Relaxed surfaces of MgAl2Ge2 (P-3m1)

Miller indices refer to the conventional cell with roughly a = 4.1 Å, c = 6.7 Å. A slab's termination, or an adsorbate's site, needn't be the most stable one. Unless it was free, the lattice is the bulk crystal's, which may come from another functional.

A (0001) slab with F added as an adsorbate (Al16FGe16Mg8), relaxed in r2SCAN with the first 22 atoms held:
41
Lattice="4.0946 7.092 0 -4.0946 7.092 0 0 0 27.8615" pbc="T T F"
Mg 0 7.015 6.515
Mg 0 14.107 6.515
Ge -2.047 8.26 7.528
Ge 2.047 8.26 7.528
Ge 0 4.697 7.551
Ge 0 11.789 7.551
Al 0 2.398 8.307
Al 0 9.49 8.307
Al -2.047 5.837 8.477
Al 2.047 5.837 8.477
Al 0 4.777 10.203
Al -2.047 8.215 10.194
Al 2.047 8.215 10.194
Al 0 11.869 10.203
Ge 0 2.364 10.933
Ge 0 9.456 10.933
Ge -2.047 5.903 11.134
Ge 2.047 5.903 11.134
Mg 0 0.027 12.699
Mg 0 7.119 12.699
Mg -2.047 10.611 12.663
Mg 2.047 10.611 12.663
Ge 0 4.71 14.189
Ge 0 11.831 14.264
Ge -1.963 8.276 14.4
Ge 1.963 8.276 14.4
Al 0 2.339 15.092
Al -2.037 5.88 15.206
Al 2.037 5.88 15.206
Al 0 9.563 15.357
Al 0 4.706 16.786
Al 0 11.937 16.96
Al -1.92 8.272 17.108
Al 1.92 8.272 17.108
Ge 0 2.256 17.608
Ge -1.99 5.918 17.82
Ge 1.99 5.918 17.82
Ge 0 9.65 18.065
Mg -1.558 3.699 19.188
Mg 1.558 3.699 19.188
F 0 3.872 20.33
